Relaxed structures: P4/nmm LaSF(001) on R-3m Cs2O(10-14)

2 cells of LaSF(001) on 1 of Cs2O(10-14), with [100] along [1-210]; the film is strained by +2.9% and −0.7% in the plane and −1.1% along its normal. The learned potential PET-MAD placed the film on the substrate, for up to three pairs of terminations. DFT then relaxed up to 6 Å on each side of the interface, with the rest of the substrate held and the rest of the film rigid, and the same atoms of each slab alone.

The interface (14 Cs, 12 F, 12 La, 7 O and 12 S atoms), relaxed in r2SCAN+rVV10:
57
Lattice="4.1547 0 0 0 8.0178 0 0 0 53.76" pbc="T T F"
Cs 2.058 0.737 6.976
Cs 2.069 4.386 7.283
O 4.131 2.345 7.651
O 2.074 5.192 10
Cs 4.15 7.126 10.073
Cs 0.002 3.229 10.234
Cs 2.077 5.491 12.893
O 0 7.424 12.946
Cs 2.077 1.339 13
O 2.077 1.559 15.829
Cs 0 7.644 15.776
Cs 0 3.492 15.883
Cs 2.077 1.779 18.659
O 0 3.712 18.712
Cs 2.077 5.645 18.766
Cs 0.006 7.923 21.485
Cs 0.002 4.063 21.594
O 2.081 5.974 21.573
O 0.016 0.803 24.094
Cs 2.091 6.853 24.477
Cs 2.093 2.514 24.613
S 2.103 2.587 28.102
S 2.104 6.557 28.082
La 0.026 0.567 28.986
La 0.026 4.58 29.055
F 0.026 2.561 30.534
F 0.026 6.595 30.53
F 2.103 0.564 30.552
F 2.103 4.58 30.58
La 2.103 2.567 32.168
La 2.103 6.589 32.17
S 0.026 0.569 32.936
S 0.026 4.578 32.936
S 2.103 2.574 35.04
S 2.103 6.582 35.04
La 0.026 0.569 35.842
La 0.026 4.578 35.842
F 2.103 0.569 37.43
F 0.026 2.574 37.405
F 2.103 4.578 37.43
F 0.026 6.582 37.405
La 2.104 2.574 38.993
La 2.104 6.582 38.993
S 0.026 0.569 39.795
S 0.026 4.578 39.795
S 2.103 2.574 41.899
S 2.103 6.582 41.899
La 0.029 0.568 42.699
La 0.029 4.576 42.699
F 2.11 0.564 44.304
F 0.031 2.57 44.274
F 2.11 4.573 44.304
F 0.031 6.579 44.274
La 2.111 2.568 45.886
La 2.111 6.577 45.886
S 0.03 0.57 46.761
S 0.03 4.579 46.761

The strained slab of P4/nmm LaSF(001) alone (12 F, 12 La and 12 S atoms), relaxed in r2SCAN+rVV10:
36
Lattice="4.1547 0 0 0 8.0178 0 0 0 32" pbc="T T F"
S 2.105 2.581 6.686
S 2.105 6.59 6.686
La 0.028 0.576 7.563
La 0.028 4.585 7.563
F 0.028 2.581 9.12
F 0.028 6.59 9.12
F 2.106 0.576 9.159
F 2.106 4.585 9.159
La 2.106 2.581 10.71
La 2.106 6.589 10.71
S 0.028 0.576 11.518
S 0.028 4.585 11.518
S 2.106 2.581 13.621
S 2.106 6.59 13.621
La 0.028 0.577 14.423
La 0.028 4.585 14.423
F 2.105 0.577 16.011
F 0.028 2.581 15.986
F 2.105 4.585 16.011
F 0.028 6.59 15.986
La 2.106 2.581 17.574
La 2.106 6.59 17.574
S 0.028 0.576 18.376
S 0.028 4.585 18.376
S 2.106 2.581 20.48
S 2.106 6.59 20.48
La 0.031 0.575 21.28
La 0.031 4.584 21.28
F 2.112 0.571 22.886
F 0.033 2.578 22.855
F 2.112 4.58 22.886
F 0.033 6.586 22.855
La 2.113 2.576 24.467
La 2.113 6.585 24.467
S 0.032 0.578 25.342
S 0.032 4.587 25.342
